Relaxed point defects in Y2CaC (R-3m)

Each is one defect in a periodic cell, named by the atoms that it adds and removes. Nearby atoms may have rearranged, and its site needn't be the most stable one. Unless it was free, the lattice is the bulk crystal's, which may come from another functional.

O in place of one C atom (C23Ca24OY48), relaxed in r2SCAN:
96
Lattice="11.0269 0 0 0 -12.7091 -0.0195 -16.5403 -13.7971 -18.939" pbc="T T T"
Y -12.865 -20.236 -18.904
Y -7.351 -16.972 -18.939
Y -14.767 -16.936 -18.898
Y -10.962 -16.936 -18.898
C -9.186 -22.277 -17.373
C -5.516 -22.277 -17.373
C -12.865 -22.247 -17.39
C -14.692 -19.09 -17.398
C -11.038 -19.09 -17.398
C -7.351 -19.085 -17.358
C -12.865 -15.929 -17.397
C -9.207 -15.935 -17.38
C -5.496 -15.935 -17.38
C -7.351 -12.771 -17.355
C -14.702 -12.735 -17.352
C -11.028 -12.735 -17.352
Y -12.865 -24.386 -16.234
Y -9.184 -24.39 -16.229
Y -5.518 -24.39 -16.229
Y -11.021 -21.218 -16.232
Y -7.351 -21.214 -16.23
Y -3.682 -21.218 -16.232
Y -12.865 -18.038 -16.239
Y -9.191 -18.044 -16.217
Y -5.512 -18.044 -16.217
Y -11.03 -14.854 -16.218
Y -7.351 -14.871 -16.219
Y -3.673 -14.854 -16.218
Ca -9.189 -20.165 -12.598
Ca -5.513 -20.165 -12.598
Ca -1.838 -20.167 -12.616
Ca -3.677 -16.975 -12.556
Ca 0.001 -16.975 -12.556
Ca -9.187 -13.814 -12.59
Ca -5.515 -13.814 -12.59
Ca -1.838 -13.817 -12.593
Ca -7.351 -16.973 -12.545
Ca -7.351 -10.616 -12.543
Ca -3.675 -10.621 -12.548
Ca -0.001 -10.621 -12.548
Y -1.838 -17.99 -9.456
Y -7.351 -14.861 -9.495
Y -3.679 -14.865 -9.507
Y 0.003 -14.865 -9.507
Y -7.351 -8.503 -9.492
Y -3.674 -8.507 -9.503
Y -0.002 -8.507 -9.503
Y -5.514 -17.983 -9.433
Y 1.839 -17.983 -9.433
Y -5.516 -11.63 -9.439
Y -1.838 -11.635 -9.442
Y 1.84 -11.63 -9.439
Ca -5.52 -15.885 -6.363
Ca -1.838 -15.882 -6.408
Ca 1.844 -15.885 -6.363
Ca -3.675 -12.688 -6.366
Ca 0 -12.688 -6.366
Ca 3.676 -12.688 -6.355
Ca -5.512 -9.526 -6.403
Ca -1.838 -9.526 -6.403
Ca 1.837 -9.526 -6.403
Ca -3.676 -6.33 -6.343
Ca 0 -6.33 -6.343
Ca 3.676 -6.323 -6.311
Y 1.847 -11.661 -2.745
Y 5.504 -11.661 -2.745
Y -1.838 -11.639 -2.748
Y 0.007 -8.466 -2.741
Y 3.676 -8.472 -2.748
Y 7.344 -8.466 -2.741
Y -1.838 -5.302 -2.73
Y 1.841 -5.286 -2.714
Y 5.51 -5.286 -2.714
Y 0 -2.12 -2.743
Y 3.676 -2.132 -2.718
Y 7.351 -2.12 -2.743
O 3.676 -4.235 -1.673
C 1.874 -13.824 -1.622
C 5.477 -13.824 -1.622
C 9.189 -13.77 -1.62
C 0.017 -10.593 -1.605
C 3.676 -10.587 -1.61
C 7.334 -10.593 -1.605
C 1.861 -7.354 -1.613
C 5.49 -7.354 -1.613
C 9.189 -7.42 -1.611
C 0.04 -4.243 -1.599
C 7.311 -4.243 -1.599
Y 7.372 -12.692 -0.018
Y 11.007 -12.692 -0.018
Y 1.832 -9.563 -0.015
Y 5.52 -9.563 -0.015
Y 9.189 -9.509 -0.018
Y 0.008 -6.353 -0.009
Y 7.344 -6.353 -0.009
Y 3.676 -0.016 0
